Relaxed structures: Pnma CaZrO3(001) on I-42d CuInS2(110)

2 cells of CaZrO3(001) on 2 of CuInS2(110), with [010] along [1-10]; the film is strained by −2.8% and −3.7% in the plane and +2.6% along its normal. The learned potential PET-MAD placed the film on the substrate, for up to three pairs of terminations. DFT then relaxed up to 6 Å on each side of the interface, with the rest of the substrate held and the rest of the film rigid, and the same atoms of each slab alone.

The interface (28 Ca, 24 Cu, 24 In, 84 O, 48 S and 28 Zr atoms), relaxed in r2SCAN+rVV10:
236
Lattice="4.4591 6.3681 0 -9.0945 6.3681 0 0 0 56" pbc="T T F"
S 1.046 3.769 6.999
S -1.272 10.137 6.999
S -1.075 0.843 7.123
S -3.393 7.211 7.123
In -5.427 5.997 7.731
In 1.35 5.997 7.731
Cu -0.854 2.984 7.799
Cu -3.172 9.352 7.799
Cu -4.719 3.312 8.981
Cu 2.058 3.312 8.981
S -2.435 3.916 9.068
In -9.027 6.399 9.148
In -2.251 6.399 9.148
S -4.753 10.284 9.068
S -6.765 7.344 9.288
S 0.012 7.344 9.288
S -5.639 4.064 10.973
S 1.138 4.064 10.973
In -1.183 3.179 11.083
Cu -5.688 6.367 11.083
Cu 1.089 6.367 11.083
In -3.501 9.547 11.083
S -3.504 7.072 11.208
S 3.273 7.072 11.208
S -6.908 7.072 12.919
S -0.131 7.072 12.919
Cu 0 0 13.032
In -4.547 3.184 13.032
In 2.229 3.184 13.032
Cu -2.318 6.368 13.032
S -2.231 4.072 13.145
S -4.549 10.441 13.145
S -1.072 0.888 14.863
S -3.39 7.256 14.863
Cu -1.159 3.184 14.976
In -5.706 6.368 14.976
In 1.071 6.368 14.976
Cu -3.477 9.552 14.976
S 1.028 3.888 15.089
S -1.29 10.256 15.089
S -2.36 3.888 16.806
S -4.678 10.256 16.806
In 0 0 16.919
Cu -4.547 3.184 16.919
Cu 2.23 3.184 16.919
In -2.318 6.368 16.919
S -6.778 7.256 17.032
S -0.001 7.257 17.032
S -5.619 4.072 18.75
S 1.157 4.073 18.75
In -1.159 3.184 18.863
Cu -5.706 6.368 18.863
Cu 1.071 6.368 18.863
In -3.477 9.552 18.863
S -3.519 7.072 18.976
S 3.257 7.072 18.976
S -6.908 7.072 20.694
S -0.131 7.072 20.694
Cu 0 0 20.806
In -4.547 3.184 20.806
In 2.23 3.184 20.806
Cu -2.318 6.368 20.806
S -2.231 4.072 20.919
S -4.549 10.441 20.919
S -1.072 0.888 22.637
S -3.39 7.256 22.637
Cu -1.159 3.184 22.75
In -5.706 6.368 22.75
In 1.071 6.368 22.75
Cu -3.477 9.552 22.75
S 1.028 3.888 22.863
S -1.29 10.256 22.863
S -2.414 3.877 24.527
S -4.698 10.236 24.557
In -2.303 6.351 24.677
Cu -6.852 9.484 24.659
Cu -0.143 9.579 24.733
In -4.639 12.711 24.698
S -6.778 7.219 24.828
S -0.003 7.287 24.806
S 1.129 4.091 26.405
In -1.137 3.15 26.515
S -5.716 4.124 26.537
Cu 1.09 6.368 26.605
In -3.53 9.496 26.613
S -3.569 7.032 26.717
Cu -5.799 6.409 26.769
S 3.284 7.05 26.789
Cu -1.972 6.142 27.964
Cu -8.704 6.26 28.241
S -2.366 3.994 28.465
In -0.314 9.294 28.455
S 0.015 6.871 28.59
S -6.739 7.306 28.642
S -4.643 10.392 28.601
In 1.835 3.434 28.663
O -2.09 8.975 29.923
O 0.251 2.807 30.042
O 1.974 5.038 30.044
O -4.636 5.753 30.257
Ca -1.975 1.608 30.446
O -3.993 2.914 30.516
Ca -6.753 4.874 30.46
O -0.086 0.099 30.654
Ca -4.308 7.984 30.71
Ca -0.029 4.811 31.035
Zr -3.309 4.71 31.187
Zr -7.802 7.879 31.214
Zr -0.917 7.926 31.202
Zr -5.561 11.089 31.251
O -1.894 6.166 31.433
O -6.204 9.128 31.496
O 0.822 7.085 32.045
O -3.76 10.322 32.038
O -1.829 3.347 32.062
O -6.689 6.393 32.215
O 0.494 1.802 33.002
O -4.072 4.879 33.007
O 3.058 5.358 33.049
O -1.48 8.611 32.956
O -4.105 7.668 33.142
O 0.428 4.535 33.26
Zr -5.429 6.237 33.838
Zr -3.22 9.417 33.843
Zr -0.892 3.075 33.868
Ca -8.533 6.105 33.936
Zr 1.364 6.242 33.882
Ca -4.053 2.886 33.997
Ca -2.26 6.39 33.998
Ca -6.808 9.557 34.013
O -2.168 1.596 34.515
O -6.692 4.726 34.513
O -0.243 6.838 35.046
O -1.965 4.372 35.07
O -6.512 7.52 35.063
O -4.789 9.973 35.062
O 0.281 2.788 35.618
O 1.996 5.233 35.616
O -4.266 5.973 35.618
O -2.551 8.417 35.616
O -4.468 3.196 36.121
O -9.015 6.38 36.121
Ca 0.035 4.785 36.715
Ca -4.512 7.969 36.715
Ca -1.796 1.328 36.818
Ca -6.343 4.512 36.818
Zr -3.155 4.648 36.767
Zr -7.702 7.832 36.767
Zr -0.925 7.832 36.767
Zr -5.473 11.016 36.767
O -1.844 6.101 37.411
O -6.391 9.285 37.411
O -2.044 3.322 37.915
O -6.591 6.506 37.915
O 0.702 7.242 37.914
O -3.845 10.426 37.914
O 0.23 1.731 38.479
O -4.318 4.915 38.479
O 2.975 5.65 38.479
O -1.572 8.834 38.479
O 0.43 4.508 38.983
O -4.117 7.692 38.983
Ca -4.071 2.92 39.576
Zr -0.882 3.056 39.627
Ca -8.619 6.104 39.576
Zr -5.429 6.24 39.627
Zr 1.348 6.24 39.627
Zr -3.199 9.424 39.627
Ca -2.239 6.377 39.677
Ca -6.786 9.561 39.677
O -2.193 1.602 40.271
O -6.74 4.786 40.271
O -1.992 4.382 40.777
O -0.277 6.828 40.776
O -6.539 7.566 40.777
O -4.825 10.012 40.776
O 0.281 2.788 41.338
O 1.996 5.233 41.336
O -4.266 5.973 41.338
O -2.551 8.417 41.336
O -4.468 3.196 41.841
O -9.015 6.38 41.841
Ca 0.035 4.785 42.435
Ca -4.512 7.969 42.435
Ca -1.796 1.328 42.537
Ca -6.343 4.512 42.537
Zr -3.155 4.648 42.487
Zr -7.702 7.832 42.487
Zr -0.925 7.832 42.486
Zr -5.473 11.016 42.486
O -1.844 6.101 43.13
O -6.391 9.285 43.13
O -2.044 3.322 43.635
O -6.591 6.506 43.635
O 0.702 7.242 43.634
O -3.845 10.426 43.634
O 0.197 1.719 44.172
O -4.35 4.904 44.172
O 2.973 5.683 44.171
O -1.574 8.867 44.171
O 0.415 4.521 44.711
O -4.132 7.705 44.711
Ca -4.04 2.893 45.222
Ca -8.587 6.077 45.222
Zr -0.848 3.033 45.376
Zr -5.396 6.217 45.376
Zr 1.381 6.217 45.374
Ca -2.246 6.385 45.359
Zr -3.166 9.401 45.374
Ca -6.793 9.569 45.359
O -2.218 1.619 46.025
O -6.765 4.803 46.025
O -2.133 4.357 46.387
O -0.301 6.972 46.386
O -6.68 7.541 46.387
O -4.848 10.156 46.386
O 0.302 2.69 47.015
O 2.098 5.253 47.013
O -4.246 5.874 47.015
O -2.45 8.437 47.013
Zr -2.923 4.583 48.198
Zr -0.783 7.639 48.196
Zr -7.471 7.767 48.198
Zr -5.33 10.823 48.196
Ca -1.844 1.362 48.273
O -4.511 3.226 48.308
Ca -6.392 4.546 48.273
O -9.058 6.41 48.308
Ca 0.425 4.516 48.501
Ca -4.123 7.7 48.501
O -2.264 6.398 48.935
O -6.811 9.582 48.935
O -1.566 3.473 49.042
O -6.114 6.657 49.042
O 0.725 6.744 49.038
O -3.823 9.928 49.038

The strained slab of Pnma CaZrO3(001) alone (28 Ca, 84 O and 28 Zr atoms), relaxed in r2SCAN+rVV10:
140
Lattice="4.4591 6.3681 0 -9.0945 6.3681 0 0 0 32" pbc="T T F"
O -0.214 2.633 6.586
O 1.96 5.731 6.581
O -4.76 5.813 6.583
O -2.591 8.914 6.584
O -4.058 2.886 6.692
O -8.604 6.072 6.692
Ca -2.202 1.587 7.138
Ca -6.748 4.772 7.138
O -1.824 6.068 7.325
O -6.371 9.252 7.324
Zr -3.403 4.705 7.421
Ca 0.069 4.749 7.361
Zr -7.951 7.891 7.421
Ca -4.482 7.928 7.361
Zr -1.085 8.019 7.421
Zr -5.63 11.202 7.421
O -2.087 3.423 8.621
O -6.629 6.611 8.618
O 0.57 7.21 8.616
O -3.975 10.4 8.619
O 0.335 1.738 9.227
O -4.212 4.925 9.226
O 2.981 5.518 9.226
O -1.563 8.705 9.226
O 0.447 4.476 9.601
O -4.099 7.662 9.601
Ca -4.07 2.899 10.26
Zr -0.925 3.064 10.255
Ca -8.62 6.079 10.26
Zr -5.472 6.25 10.255
Zr 1.305 6.25 10.256
Zr -3.241 9.434 10.256
Ca -2.281 6.388 10.399
Ca -6.828 9.573 10.399
O -2.186 1.575 10.912
O -6.732 4.76 10.912
O -1.979 4.383 11.449
O -0.295 6.788 11.45
O -6.525 7.569 11.45
O -4.84 9.974 11.449
O 0.265 2.779 11.993
O 1.98 5.224 11.992
O -4.282 5.963 11.993
O -2.567 8.408 11.992
O -4.483 3.187 12.496
O -9.031 6.37 12.496
Zr -3.171 4.639 13.142
Ca 0.019 4.776 13.09
Zr -7.718 7.823 13.142
Zr -0.941 7.823 13.142
Ca -4.528 7.96 13.09
Zr -5.488 11.007 13.142
Ca -1.812 1.319 13.193
Ca -6.359 4.503 13.193
O -1.859 6.092 13.786
O -6.407 9.276 13.786
O -2.06 3.313 14.29
O -6.607 6.497 14.29
O 0.686 7.233 14.289
O -3.861 10.417 14.289
O 0.214 1.722 14.854
O -4.333 4.906 14.854
O 2.959 5.641 14.854
O -1.588 8.825 14.854
O 0.415 4.499 15.358
O -4.133 7.683 15.358
Ca -4.087 2.911 15.951
Zr -0.898 3.047 16.003
Ca -8.634 6.095 15.951
Zr -5.445 6.231 16.003
Zr 1.332 6.231 16.002
Zr -3.215 9.415 16.002
Ca -2.255 6.368 16.053
Ca -6.802 9.552 16.053
O -2.209 1.593 16.647
O -6.756 4.777 16.647
O -2.007 4.373 17.152
O -0.293 6.819 17.151
O -6.555 7.557 17.152
O -4.84 10.003 17.151
O 0.265 2.779 17.713
O 1.98 5.224 17.711
O -4.282 5.963 17.713
O -2.567 8.408 17.711
O -4.483 3.187 18.216
O -9.031 6.37 18.216
Ca 0.019 4.776 18.81
Ca -4.528 7.96 18.81
Ca -1.812 1.319 18.913
Ca -6.359 4.503 18.913
Zr -3.171 4.639 18.862
Zr -7.718 7.823 18.862
Zr -0.941 7.823 18.861
Zr -5.488 11.007 18.861
O -1.859 6.092 19.506
O -6.407 9.276 19.506
O -2.06 3.313 20.01
O -6.607 6.497 20.01
O 0.686 7.233 20.009
O -3.861 10.417 20.009
O 0.182 1.71 20.548
O -4.366 4.894 20.548
O 2.958 5.674 20.547
O -1.59 8.858 20.547
O 0.399 4.512 21.087
O -4.148 7.696 21.087
Ca -4.055 2.884 21.597
Ca -8.603 6.068 21.597
Zr 1.366 6.208 21.75
Ca -2.262 6.376 21.734
Zr -3.182 9.392 21.75
Ca -6.809 9.56 21.734
Zr -0.864 3.024 21.751
Zr -5.411 6.208 21.751
O -2.233 1.609 22.4
O -6.78 4.794 22.4
O -2.149 4.348 22.762
O -0.317 6.963 22.761
O -6.696 7.532 22.762
O -4.864 10.147 22.761
O 0.286 2.681 23.39
O 2.082 5.244 23.388
O -4.261 5.865 23.39
O -2.465 8.428 23.388
Ca -1.86 1.353 24.648
Ca -6.407 4.537 24.648
Zr -2.939 4.574 24.573
Zr -0.798 7.63 24.571
Zr -7.486 7.758 24.573
Zr -5.346 10.815 24.571
O 0.021 0.033 24.683
O -4.526 3.217 24.683
Ca 0.409 4.507 24.876
Ca -4.138 7.691 24.876
O -2.279 6.389 25.311
O -6.827 9.573 25.311
O -1.582 3.464 25.417
O -6.129 6.648 25.417
O 0.709 6.735 25.414
O -3.838 9.919 25.414
